Relaxed surfaces of Ta3Al (Pm-3n)

Miller indices refer to the conventional cell with roughly a = 5.2 Å. A slab's termination, or an adsorbate's site, needn't be the most stable one. Unless it was free, the lattice is the bulk crystal's, which may come from another functional.

A (211) slab (10 Al and 30 Ta atoms), relaxed in r2SCAN:
40
Lattice="7.3265 0 0 0 8.9731 0 0 0 24.4174" pbc="T T F"
Ta 1.087 2.496 7.702
Ta 6.24 6.983 7.702
Ta 5.685 3.479 8.037
Ta 1.642 7.966 8.037
Al 3.705 1.359 8.055
Al 3.621 5.845 8.055
Ta 6.601 0.761 8.599
Ta 0.725 5.247 8.599
Ta 2.707 3.712 9.625
Ta 4.62 8.198 9.625
Ta 1.795 0.713 10.008
Ta 5.531 5.199 10.008
Al 0.041 2.976 10.193
Al 7.286 7.463 10.193
Ta 4.666 2.257 10.549
Ta 2.66 6.743 10.549
Ta 6.388 0.744 11.707
Ta 0.938 5.23 11.707
Al 3.663 0 12.209
Ta 1.928 2.243 12.209
Al 3.663 4.487 12.209
Ta 5.398 6.73 12.209
Ta 6.388 3.743 12.711
Ta 0.938 8.229 12.711
Ta 4.666 2.23 13.868
Ta 2.66 6.717 13.868
Al 0.041 1.51 14.224
Al 7.286 5.997 14.224
Ta 1.795 3.774 14.409
Ta 5.531 8.26 14.409
Ta 2.707 0.775 14.792
Ta 4.62 5.261 14.792
Ta 6.601 3.726 15.818
Ta 0.725 8.212 15.818
Ta 5.685 1.007 16.38
Al 3.705 3.128 16.362
Ta 1.642 5.494 16.38
Al 3.621 7.614 16.362
Ta 1.087 1.99 16.716
Ta 6.24 6.477 16.716

A (210) slab (20 Al and 60 Ta atoms), relaxed in r2SCAN:
80
Lattice="5.1806 0 0 0 23.1683 0 0 0 26.4842" pbc="T T F"
Al 0 23.019 7.63
Ta 0 16.378 8.229
Ta 0 4.712 8.287
Al 2.59 15.059 8.542
Ta 2.59 0.344 8.604
Al 2.59 3.366 8.575
Ta 2.59 11.795 8.608
Ta 2.59 6.225 8.709
Ta 2.59 17.875 8.696
Ta 1.353 9.205 8.825
Ta 3.828 9.205 8.825
Ta 1.329 20.844 8.831
Ta 3.851 20.844 8.831
Ta 0 2.274 9.154
Ta 0 14.003 9.241
Al 0 6.918 9.899
Al 0 18.534 9.895
Ta 0 11.521 10.145
Ta 0 23.165 10.385
Ta 2.59 13.283 10.74
Ta 1.296 16.193 10.849
Ta 3.885 16.193 10.849
Ta 2.59 1.678 10.874
Ta 1.298 4.6 10.86
Ta 3.882 4.6 10.86
Ta 2.59 7.552 10.906
Ta 2.59 19.146 10.942
Al 2.59 10.428 10.995
Al 2.59 22.023 11.038
Ta 0 9.257 11.547
Ta 0 20.824 11.596
Al 0 13.875 12.021
Al 0 2.305 12.071
Ta 0 6.94 12.72
Ta 0 18.528 12.729
Ta 2.59 14.51 13.145
Ta 2.59 2.905 13.188
Al 2.59 5.792 13.242
Ta 1.303 11.569 13.208
Ta 3.878 11.569 13.208
Al 2.59 17.376 13.242
Ta 1.303 0.015 13.276
Ta 3.878 0.015 13.276
Ta 2.59 8.679 13.297
Ta 2.59 20.243 13.339
Ta 0 4.644 13.765
Ta 0 16.224 13.755
Al 0 9.279 14.413
Al 0 20.877 14.463
Ta 0 2.327 14.937
Ta 0 13.929 14.889
Al 2.59 12.73 15.446
Al 2.59 1.156 15.489
Ta 2.59 15.607 15.542
Ta 2.59 4.032 15.578
Ta 1.298 6.985 15.624
Ta 3.882 6.985 15.624
Ta 2.59 9.906 15.61
Ta 1.296 18.559 15.635
Ta 3.885 18.559 15.635
Ta 2.59 21.47 15.745
Ta 0 11.588 16.099
Ta 0 0.063 16.34
Al 0 4.666 16.585
Al 0 16.218 16.589
Ta 0 20.75 17.244
Ta 0 9.31 17.33
Ta 1.353 2.379 17.659
Ta 3.828 2.379 17.659
Ta 1.329 13.909 17.653
Ta 3.851 13.909 17.653
Ta 2.59 5.359 17.775
Ta 2.59 16.878 17.788
Al 2.59 8.218 17.909
Ta 2.59 11.241 17.88
Al 2.59 19.694 17.942
Ta 2.59 22.957 17.877
Ta 0 6.872 18.197
Ta 0 18.375 18.255
Al 0 11.733 18.854

A (100) slab (12 Al and 36 Ta atoms), relaxed in r2SCAN:
48
Lattice="7.3265 0 0 0 7.3265 0 0 0 30.4418" pbc="T T F"
Ta 1.832 1.832 7.554
Al 0.005 0.005 8.737
Al 3.658 3.658 8.737
Ta 4.487 0.972 8.911
Ta 6.503 2.691 8.911
Ta 0.972 4.487 8.911
Ta 2.691 6.503 8.911
Ta 5.495 5.495 9.863
Ta 1.832 1.832 10.038
Ta 6.392 0.905 11.319
Ta 4.598 2.758 11.319
Ta 2.758 4.598 11.319
Ta 0.905 6.392 11.319
Al 7.316 3.673 11.397
Al 3.673 7.316 11.397
Ta 5.495 5.495 12.586
Ta 1.832 1.832 12.678
Ta 4.578 0.915 13.919
Ta 6.412 2.749 13.919
Al 3.665 3.665 13.914
Ta 0.915 4.578 13.919
Ta 2.749 6.412 13.919
Al 7.325 7.325 13.914
Ta 5.495 5.495 15.191
Ta 1.832 1.832 15.251
Al 3.662 0.002 16.528
Ta 6.412 0.915 16.523
Ta 4.578 2.749 16.523
Al 0.002 3.662 16.528
Ta 2.749 4.578 16.523
Ta 0.915 6.412 16.523
Ta 5.495 5.495 17.764
Ta 1.832 1.832 17.856
Al 0.01 0.01 19.045
Al 3.653 3.653 19.045
Ta 4.568 0.935 19.123
Ta 6.422 2.728 19.123
Ta 0.935 4.568 19.123
Ta 2.728 6.422 19.123
Ta 5.495 5.495 20.403
Ta 1.832 1.832 20.579
Ta 6.355 0.824 21.531
Ta 4.635 2.84 21.531
Ta 2.84 4.635 21.531
Ta 0.824 6.355 21.531
Al 7.321 3.669 21.705
Al 3.669 7.321 21.705
Ta 5.495 5.495 22.887

A (210) slab (10 Al and 30 Ta atoms), relaxed in r2SCAN with the first 16 atoms held:
40
Lattice="5.1806 0 0 0 11.5842 0 0 0 25.905" pbc="T T F"
Ta 0 4.634 10.925
Al 0 9.267 11.504
Ta 0 2.317 12.084
Al 2.59 1.158 12.663
Ta 2.59 4.054 12.663
Ta 1.295 6.951 12.663
Ta 3.885 6.951 12.663
Ta 2.59 9.847 12.663
Ta 0 0 13.242
Al 0 4.634 13.821
Ta 0 9.267 14.401
Ta 1.295 2.317 14.98
Ta 3.885 2.317 14.98
Ta 2.59 5.213 14.98
Al 2.59 8.109 14.98
Ta 2.59 11.005 14.98
Ta 0 0.134 7.65
Al 2.59 10.403 7.986
Ta 2.59 1.631 8.097
Ta 2.59 7.222 8.058
Ta 1.354 4.614 8.24
Ta 3.826 4.614 8.24
Ta 0 9.369 8.696
Al 0 2.298 9.281
Ta 0 6.925 9.605
Ta 2.59 8.67 10.226
Ta 2.59 2.94 10.298
Ta 1.291 11.565 10.295
Ta 3.89 11.565 10.295
Al 2.59 5.827 10.426
Ta 0 6.909 15.526
Al 0 0.012 16.042
Ta 0 4.636 16.729
Ta 1.328 9.27 17.128
Ta 3.853 9.27 17.128
Ta 2.59 0.719 17.195
Al 2.59 3.544 17.291
Ta 2.59 6.557 17.299
Ta 0 2.229 17.614
Al 0 7.062 18.272

A (311) slab (14 Al and 42 Ta atoms), relaxed in r2SCAN with the first 21 atoms held:
56
Lattice="7.3265 0 0 3.6632 12.1496 0 0 0 25.8341" pbc="T T F"
Al 7.326 6.627 10.965
Ta 2.747 5.799 11.355
Ta 9.158 8.836 11.355
Ta 10.074 11.873 11.355
Al 7.326 11.045 11.746
Ta 1.832 1.105 12.136
Ta 8.242 4.142 12.136
Ta 4.579 10.217 12.136
Al 3.663 3.314 12.527
Ta 6.411 2.485 12.917
Ta 5.495 5.523 12.917
Ta 6.411 8.56 12.917
Al 3.663 7.732 13.308
Ta 4.579 0.828 13.698
Ta 8.242 6.903 13.698
Ta 9.158 9.941 13.698
Al 0 0 14.089
Ta 1.832 2.209 14.479
Ta 2.747 5.246 14.479
Ta 6.411 11.321 14.479
Al 7.326 4.418 14.87
Ta 6.079 10.64 7.677
Ta 1.107 2.142 7.763
Al 3.777 0.955 7.877
Ta 5.697 3.084 8.234
Ta 6.59 0.383 8.397
Ta 6.24 6.652 8.47
Al 3.59 5.459 8.671
Ta 8.944 7.591 9.005
Ta 8.061 4.729 9.078
Ta 8.381 10.814 9.15
Al 3.734 9.908 9.374
Ta 1.842 0.022 9.672
Ta 2.721 3.042 9.795
Ta 6.458 9.12 9.889
Al 7.358 2.241 10.286
Ta 4.668 1.428 10.528
Ta 5.512 4.44 10.455
Ta 4.542 7.442 10.576
Ta 4.654 9.613 15.246
Ta 4.561 3.587 15.283
Ta 5.521 6.612 15.351
Al 7.354 8.842 15.542
Ta 6.535 1.957 15.905
Ta 2.701 8.072 16.043
Ta 9.16 11.069 16.194
Al 3.664 1.139 16.426
Ta 0.985 0.227 16.668
Ta 8.072 6.345 16.723
Ta 1.652 3.503 16.805
Al 3.604 5.642 17.152
Ta 6.257 4.464 17.338
Ta 6.521 10.676 17.424
Ta 5.679 7.962 17.575
Al 3.769 10.016 17.887
Ta 8.373 8.889 18.081

A (100) slab (6 Al and 18 Ta atoms), relaxed in r2SCAN with the first 8 atoms held:
24
Lattice="5.1806 0 0 0 5.1806 0 0 0 29.1466" pbc="T T F"
Ta 0 2.59 12.631
Al 0 0 13.926
Ta 2.59 1.295 13.926
Ta 2.59 3.885 13.926
Ta 0 2.59 15.221
Ta 1.295 0 16.516
Ta 3.885 0 16.516
Al 2.59 2.59 16.516
Ta 0 2.59 7.537
Al 0 0 8.745
Ta 2.59 1.324 8.84
Ta 2.59 3.857 8.84
Ta 0 2.59 9.985
Ta 1.304 0 11.336
Ta 3.877 0 11.336
Al 2.59 2.59 11.375
Ta 0 2.59 17.805
Al 0 0 19.027
Ta 2.59 1.29 19.118
Ta 2.59 3.89 19.118
Ta 0 2.59 20.555
Ta 1.295 0 21.461
Ta 3.885 0 21.461
Al 2.59 2.59 21.683

A (310) slab (28 Al and 84 Ta atoms), relaxed in r2SCAN:
112
Lattice="5.1806 0 0 0 32.765 0 0 0 26.3677" pbc="T T F"
Ta 2.59 16.92 7.837
Ta 1.319 30.204 7.811
Ta 3.861 30.204 7.811
Ta 2.59 0.017 7.916
Ta 0 4.593 8.087
Al 2.59 3.25 8.224
Al 2.59 19.712 8.193
Ta 0 21.063 8.172
Al 0 11.262 8.354
Al 0 27.734 8.391
Ta 0 18.484 8.648
Ta 2.59 6.022 8.732
Ta 0 2.115 8.775
Ta 2.59 22.515 8.763
Ta 1.333 8.942 9.255
Ta 3.847 8.942 9.255
Ta 2.59 11.594 9.395
Ta 1.33 25.385 9.356
Ta 3.851 25.385 9.356
Ta 2.59 28.138 9.432
Ta 0 32.312 9.434
Ta 0 16.049 9.497
Al 2.59 14.7 9.761
Al 0 6.514 10.016
Al 0 22.964 10.089
Al 2.59 31.085 10.072
Ta 2.59 1.208 10.186
Ta 0 13.477 10.218
Ta 2.59 17.629 10.171
Ta 0 29.841 10.396
Ta 1.291 20.503 10.649
Ta 3.889 20.503 10.649
Ta 1.292 4.071 10.663
Ta 3.888 4.071 10.663
Ta 2.59 6.973 11.13
Ta 0 11.037 11.098
Ta 2.59 23.38 11.185
Ta 0 27.427 11.272
Al 0 1.619 11.532
Al 0 18.031 11.48
Al 2.59 9.816 11.601
Al 2.59 26.233 11.723
Ta 2.59 12.666 11.806
Ta 0 8.559 11.992
Ta 0 24.983 12.055
Ta 2.59 29.055 12.071
Ta 1.288 15.526 12.237
Ta 3.893 15.526 12.237
Ta 1.3 31.925 12.394
Ta 3.881 31.925 12.394
Ta 2.59 2.088 12.72
Ta 2.59 18.456 12.662
Ta 0 6.13 12.825
Ta 0 22.531 12.898
Al 0 13.097 13.094
Al 2.59 4.915 13.184
Al 2.59 21.297 13.184
Al 0 29.497 13.274
Ta 0 3.7 13.543
Ta 0 20.063 13.47
Ta 2.59 7.742 13.648
Ta 2.59 24.139 13.706
Ta 1.3 10.669 13.974
Ta 3.881 10.669 13.974
Ta 1.288 27.068 14.131
Ta 3.893 27.068 14.131
Ta 2.59 13.54 14.297
Ta 0 17.611 14.313
Ta 0 1.271 14.375
Al 2.59 16.361 14.645
Ta 2.59 29.928 14.561
Al 2.59 0.013 14.767
Al 0 8.21 14.836
Al 0 24.563 14.888
Ta 0 15.168 15.096
Ta 2.59 2.856 15.238
Ta 2.59 19.214 15.182
Ta 0 31.557 15.269
Ta 1.292 5.758 15.704
Ta 3.888 5.758 15.704
Ta 1.291 22.092 15.719
Ta 3.889 22.092 15.719
Ta 0 12.753 15.972
Ta 0 29.117 16.15
Ta 2.59 8.622 16.182
Ta 2.59 24.966 16.197
Al 2.59 11.509 16.295
Al 0 19.63 16.278
Al 0 3.316 16.352
Al 2.59 27.895 16.607
Ta 0 10.282 16.934
Ta 2.59 14.456 16.936
Ta 0 26.546 16.871
Ta 1.33 17.209 17.012
Ta 3.851 17.209 17.012
Ta 2.59 31 16.973
Ta 1.333 0.888 17.113
Ta 3.847 0.888 17.113
Ta 2.59 3.808 17.635
Ta 0 7.714 17.592
Ta 2.59 20.079 17.605
Ta 0 24.11 17.72
Al 0 14.86 17.977
Al 0 31.332 18.014
Al 2.59 6.58 18.144
Ta 0 21.532 18.196
Al 2.59 22.882 18.174
Ta 0 5.236 18.28
Ta 2.59 9.812 18.452
Ta 2.59 25.674 18.531
Ta 1.319 12.39 18.557
Ta 3.861 12.39 18.557
